Relaxed structures: Fm-3m LaBi(100) on Fm-3m KBr(100)

1 cell of LaBi(100) on 1 of KBr(100), with [01-1] along [011]; the film is strained by −1.3% and −1.3% in the plane and +0.4% along its normal. The learned potential PET-MAD placed the film on the substrate, for up to three pairs of terminations. DFT then relaxed up to 6 Å on each side of the interface, with the rest of the substrate held and the rest of the film rigid, and the same atoms of each slab alone.

The interface (4 Bi, 6 Br, 6 K and 4 La atoms), relaxed in r2SCAN+rVV10:
20
Lattice="4.6282 0 0 0 4.6282 0 0 0 43.2" pbc="T T F"
K 2.315 2.314 6.777
Br 0 4.626 6.76
K 0.012 0.008 10.031
Br 2.309 2.313 10.041
Br 0 0 13.312
K 2.314 2.314 13.312
K 0 0 16.584
Br 2.314 2.314 16.584
Br 0.024 4.611 19.841
K 2.338 2.297 19.868
K 0.044 4.601 23.07
Br 2.359 2.286 23.211
La 2.364 2.279 26.492
Bi 0.05 4.593 26.5
Bi 2.367 2.275 29.821
La 0.053 4.59 29.804
Bi 0.051 4.587 33.117
La 2.369 2.275 33.162
La 0.054 4.596 36.336
Bi 2.367 2.279 36.463

The strained slab of Fm-3m LaBi(100) alone (4 Bi and 4 La atoms), relaxed in r2SCAN+rVV10:
8
Lattice="4.6282 0 0 0 4.6282 0 0 0 23.04" pbc="T T F"
Bi 0.06 4.577 6.483
La 2.374 2.262 6.641
Bi 2.375 2.261 9.892
La 0.06 4.575 9.854
La 2.378 2.258 13.212
Bi 0.06 4.57 13.167
La 0.063 4.579 16.385
Bi 2.376 2.261 16.513
